Relaxed crystal structures

Ba2LaNbO6 (R-3), relaxed in r2SCAN:
{"group": "R-3", "cell": {"a": 6.158, "c": 14.793}, "sites": [["Ba", "6c", 0, 0, 0.2526], ["La", "3a", 0, 0, 0], ["Nb", "3b", 0, 0, 0.5], ["O", "18f", 0.0338, 0.4559, 0.2445]]}

Ba2ScNbO6 (P4/mmm), relaxed in r2SCAN:
{"group": "P4/mmm", "cell": {"a": 4.112, "c": 8.303}, "sites": [["Ba", "2h", 0.5, 0.5, 0.2305], ["Sc", "1a", 0, 0, 0], ["Nb", "1b", 0, 0, 0.5], ["O", "2f", 0, 0.5, 0], ["O", "2e", 0, 0.5, 0.5], ["O", "2g", 0, 0, 0.2664]]}

Ca2LaNbO6 (R3), relaxed in r2SCAN:
{"group": "R3", "cell": {"a": 5.801, "c": 14.362}, "sites": [["Ca", "3a", 0, 0, 0.28], ["La", "3a", 0, 0, 0.7671], ["Ca", "3a", 0, 0, 0.0028], ["Nb", "3a", 0, 0, 0.5014], ["O", "9b", 0.0156, 0.4045, 0.2336], ["O", "9b", 0.9532, 0.5838, 0.7415]]}

Ca2YNbO6 (R3), relaxed in r2SCAN:
{"group": "R3", "cell": {"a": 5.641, "c": 14.88}, "sites": [["Ca", "3a", 0, 0, 0.28], ["Y", "3a", 0, 0, 0.784], ["Ca", "3a", 0, 0, 0.0028], ["Nb", "3a", 0, 0, 0.4934], ["O", "9b", 0.0058, 0.3958, 0.223], ["O", "9b", 0.9466, 0.6089, 0.7354]]}

Ca2NdNbO6 (R3), relaxed in r2SCAN:
{"group": "R3", "cell": {"a": 5.751, "c": 14.556}, "sites": [["Ca", "3a", 0, 0, 0.28], ["Nd", "3a", 0, 0, 0.7742], ["Ca", "3a", 0, 0, 0.0025], ["Nb", "3a", 0, 0, 0.4983], ["O", "9b", 0.0107, 0.4021, 0.229], ["O", "9b", 0.9515, 0.5896, 0.739]]}
